Relaxed structures: I4/mmm In(101) on Fd-3m ZnCr2O4(111)

6 cells of In(101) on 2 of ZnCr2O4(111), with [1-3-1] along [10-1]; the film is strained by +2.4% and +2.2% in the plane and −3.8% along its normal. The learned potential PET-MAD placed the film on the substrate, for up to three pairs of terminations. DFT then relaxed up to 6 Å on each side of the interface, with the rest of the substrate held and the rest of the film rigid, and the same atoms of each slab alone.

The interface (Cr32In30O64Zn16), relaxed in r2SCAN+rVV10:
142
Lattice="5.8641 0 0 -0.0701 10.1971 0 0 0 46.08" pbc="T T F"
O 5.233 8.032 6.855
Zn 5.697 6.668 8.065
Cr 4.554 9.121 8.074
Zn 1.64 0.892 8.891
O 3.168 10.058 9.011
O 1.576 2.715 9.24
O 0.268 5.208 9.174
O 5.789 10.15 9.161
O 4.422 2.58 9.321
O 1.437 7.649 9.414
O 4.448 7.759 9.425
Cr 0.04 3.511 10.054
Cr 4.555 0.925 10.319
Cr 2.971 3.265 10.385
Cr 2.942 8.467 10.351
Cr 1.333 6.044 10.482
Cr 0.021 8.537 10.481
O 1.609 4.336 11.294
O 4.461 4.139 11.424
O 4.41 9.461 11.38
O 3.169 1.748 11.536
O 5.846 1.849 11.482
O 2.799 6.896 11.544
O 1.524 9.264 11.51
O 0.125 6.954 11.662
Zn 1.53 0.914 12.19
Zn 4.387 5.942 12.158
Cr 4.547 2.618 12.728
Cr 1.54 7.726 12.807
Zn 1.574 4.322 13.319
Zn 4.46 9.435 13.35
O 4.502 1.076 14.012
O -0.018 3.402 14.04
O 3.16 3.383 14.012
O 1.535 6.175 14.012
O 0.193 8.481 14.012
O 2.88 8.501 14.04
O 1.57 0.914 14.126
O 4.467 6.012 14.126
Cr 0.105 1.768 15.168
Cr 3.037 1.768 15.168
Cr 4.486 4.317 15.168
Cr 0.07 6.866 15.168
Cr 3.002 6.866 15.168
Cr 1.519 9.415 15.168
O 4.504 2.621 16.21
O 1.537 7.72 16.21
O 0.228 0.133 16.296
O 2.915 0.152 16.325
O 1.572 2.459 16.325
O 3.125 5.231 16.296
O 5.812 5.251 16.325
O 4.469 7.557 16.325
Zn 1.536 4.306 16.967
Zn 4.433 9.405 16.967
Cr 1.554 0.904 17.567
Cr 4.451 6.003 17.567
Zn 4.468 2.6 18.167
Zn 1.501 7.699 18.167
O 0.193 1.656 18.809
O 2.88 1.676 18.838
O 4.432 4.448 18.809
O 3.09 6.754 18.809
O 5.777 6.774 18.838
O 1.465 9.546 18.809
O 1.5 4.285 18.924
O 4.397 9.384 18.924
Cr 0.07 0.041 19.966
Cr 3.002 0.041 19.966
Cr 1.519 2.59 19.966
Cr 0.035 5.139 19.966
Cr 2.967 5.139 19.966
Cr 4.416 7.689 19.966
O 1.537 0.895 21.008
O 4.434 5.993 21.008
O 4.469 0.732 21.122
O 0.158 3.504 21.094
O 2.845 3.524 21.122
O 1.502 5.831 21.122
O 3.055 8.603 21.094
O 5.742 8.623 21.122
Zn 4.431 2.581 21.753
Zn 1.467 7.675 21.771
Cr 1.48 4.285 22.372
Cr 4.385 9.371 22.355
Zn 1.517 0.885 22.946
Zn 4.399 5.971 22.97
O 1.443 2.728 23.587
O 0.13 5.047 23.619
O 4.391 7.821 23.605
O 3.03 10.124 23.586
O 5.713 10.155 23.597
O 4.351 2.557 23.718
O 2.801 5.046 23.656
O 1.462 7.652 23.729
Cr 4.441 0.88 24.723
Cr 0.004 8.543 24.74
Cr 2.911 3.402 24.762
Cr 5.829 3.409 24.761
Cr 1.454 5.969 24.802
Cr 2.926 8.517 24.756
O 5.821 1.755 25.819
O 1.426 4.247 25.806
O 1.479 9.324 25.834
O 4.4 9.388 25.764
O 4.365 4.096 25.882
O 0.117 6.937 25.907
O 2.791 6.932 25.957
Zn 1.841 1.105 26.09
Zn 4.385 5.939 26.525
Cr 1.447 7.816 27.184
In 4.205 2.311 27.48
In 4.754 9.436 27.94
In 0.959 3.74 27.978
O 2.708 8.73 28.385
In 1.728 0.486 28.943
In 3.313 5.014 29.036
In 5.786 6.552 29.159
In 3.065 7.802 30.458
In 3.85 0.535 31.343
In 0.851 2.136 31.405
In 0.335 8.807 31.373
In 3.942 3.627 31.486
In 1.093 5.333 31.515
In 5.767 0.44 33.922
In 2.824 2.14 33.922
In 5.744 3.839 33.922
In 2.8 5.539 33.922
In 5.721 7.238 33.922
In 2.777 8.938 33.922
In 1.871 0.415 36.457
In 4.791 2.115 36.457
In 1.847 3.814 36.457
In 4.768 5.513 36.457
In 1.824 7.213 36.457
In 4.745 8.913 36.457
In 3.838 0.409 39.098
In 0.894 2.109 39.098
In 3.815 3.808 39.098
In 0.871 5.508 39.098
In 3.792 7.207 39.098
In 0.848 8.907 39.098

The strained slab of I4/mmm In(101) alone (In30), relaxed in r2SCAN+rVV10:
30
Lattice="5.8641 0 0 -0.0701 10.1971 0 0 0 24" pbc="T T F"
In 2.011 0.795 6.877
In 4.932 2.495 6.877
In 1.988 4.194 6.877
In 4.908 5.894 6.877
In 1.965 7.593 6.877
In 4.885 9.293 6.877
In 3.957 0.777 9.511
In 1.013 2.477 9.511
In 3.933 4.176 9.511
In 0.99 5.876 9.511
In 3.91 7.575 9.511
In 0.966 9.275 9.511
In 0.087 0.77 11.995
In 3.007 2.47 11.995
In 0.064 4.169 11.995
In 2.984 5.869 11.995
In 0.04 7.568 11.995
In 2.961 9.268 11.995
In 2.054 0.745 14.53
In 4.975 2.445 14.53
In 2.031 4.144 14.53
In 4.952 5.844 14.53
In 2.008 7.543 14.53
In 4.928 9.243 14.53
In 4.022 0.74 17.17
In 1.078 2.439 17.17
In 3.998 4.139 17.17
In 1.055 5.838 17.17
In 3.975 7.538 17.17
In 1.031 9.237 17.17

The interface (Cr32In30O64Zn16), relaxed in r2SCAN+rVV10:
142
Lattice="5.8641 0 0 -0.0701 10.1971 0 0 0 46.08" pbc="T T F"
O 0.058 9.345 6.846
Zn 1.468 9.624 8.028
Cr 4.679 9.455 8.098
O 3.112 10.088 8.868
Zn 4.53 6.019 9.023
O 2.951 5.098 9.345
O 4.503 7.901 9.276
O 0.04 0.064 9.428
O 0.239 5.099 9.358
O 1.54 7.857 9.392
O 4.553 2.707 9.498
Cr 1.589 6.083 10.221
Cr 4.622 1.05 10.439
Cr 3 8.611 10.404
Cr 0.026 3.643 10.515
Cr 3.173 3.622 10.484
Cr 0.09 8.624 10.512
O 1.604 4.24 11.41
O 4.399 9.502 11.434
O 3.19 1.887 11.528
O 2.877 6.978 11.549
O 0.03 1.939 11.63
O 0.224 6.989 11.574
O 1.566 9.312 11.621
O 4.515 4.251 11.731
Zn 1.618 0.969 12.235
Zn 4.483 6.139 12.272
Cr 1.561 7.716 12.827
Cr 4.515 2.629 12.869
Zn 1.569 4.321 13.405
Zn 4.46 9.427 13.426
O 4.502 1.076 14.09
O -0.018 3.402 14.118
O 3.16 3.383 14.09
O 1.535 6.175 14.09
O 0.193 8.481 14.09
O 2.88 8.501 14.118
O 1.57 0.914 14.204
O 4.467 6.012 14.204
Cr 0.105 1.768 15.246
Cr 3.037 1.768 15.246
Cr 4.486 4.317 15.246
Cr 0.07 6.866 15.246
Cr 3.002 6.866 15.246
Cr 1.519 9.415 15.246
O 4.504 2.621 16.288
O 1.537 7.72 16.288
O 0.228 0.133 16.374
O 2.915 0.152 16.403
O 1.572 2.459 16.403
O 3.125 5.231 16.374
O 5.812 5.251 16.403
O 4.469 7.557 16.403
Zn 1.536 4.306 17.045
Zn 4.433 9.405 17.045
Cr 1.554 0.904 17.645
Cr 4.451 6.003 17.645
Zn 4.468 2.6 18.245
Zn 1.501 7.699 18.245
O 0.193 1.656 18.887
O 2.88 1.676 18.916
O 4.432 4.448 18.887
O 3.09 6.754 18.887
O 5.777 6.774 18.916
O 1.465 9.546 18.887
O 1.5 4.285 19.001
O 4.397 9.384 19.001
Cr 0.07 0.041 20.044
Cr 3.002 0.041 20.044
Cr 1.519 2.59 20.044
Cr 0.035 5.139 20.044
Cr 2.967 5.139 20.044
Cr 4.416 7.689 20.044
O 1.537 0.895 21.086
O 4.434 5.993 21.086
O 4.469 0.732 21.2
O 0.158 3.504 21.172
O 2.845 3.524 21.2
O 1.502 5.831 21.2
O 3.055 8.603 21.172
O 5.742 8.623 21.2
Zn 4.435 2.582 21.849
Zn 1.468 7.679 21.833
Cr 1.485 4.266 22.445
Cr 4.375 9.374 22.437
Zn 1.508 0.873 23.046
Zn 4.407 5.965 23.02
O 1.475 2.723 23.694
O 0.131 5.023 23.674
O 2.814 5.053 23.699
O 4.349 7.811 23.659
O 3.022 10.114 23.689
O 5.707 10.14 23.693
O 4.411 2.593 23.815
O 1.435 7.653 23.786
Cr 4.428 0.871 24.826
Cr 2.956 3.432 24.844
Cr 1.45 5.969 24.824
Cr -0.052 8.493 24.798
Cr 2.902 8.485 24.846
Cr -0.009 3.435 24.874
O 3.077 1.783 25.949
O 5.772 1.785 25.947
O 1.488 4.293 25.891
O 0.009 6.818 25.872
O 4.377 9.362 25.851
O 2.783 6.852 25.999
O 1.415 9.175 25.965
Zn 4.356 5.522 26.144
Zn 1.494 0.846 26.564
Cr 1.272 7.613 27.22
In 4.413 2.263 27.703
In 2.217 4.416 27.982
In 4.825 9.176 28.037
O 1.093 6.158 28.484
In 4.722 6.045 28.952
In 2.162 9.482 29.203
In 1.121 2 29.271
In 1.213 6.778 30.772
In 5.591 3.793 31.102
In 4 7.893 31.307
In 3.604 1.186 31.378
In 2.712 4.254 31.356
In 0.414 9.935 31.574
In 5.393 1.198 33.973
In 2.449 2.898 33.973
In 5.369 4.597 33.973
In 2.426 6.297 33.973
In 5.346 7.996 33.973
In 2.402 9.696 33.973
In 1.496 1.173 36.508
In 4.417 2.873 36.508
In 1.473 4.572 36.508
In 4.393 6.272 36.508
In 1.449 7.971 36.508
In 4.37 9.671 36.508
In 3.463 1.168 39.148
In 0.52 2.867 39.148
In 3.44 4.567 39.148
In 0.496 6.266 39.148
In 3.417 7.966 39.148
In 0.473 9.665 39.148
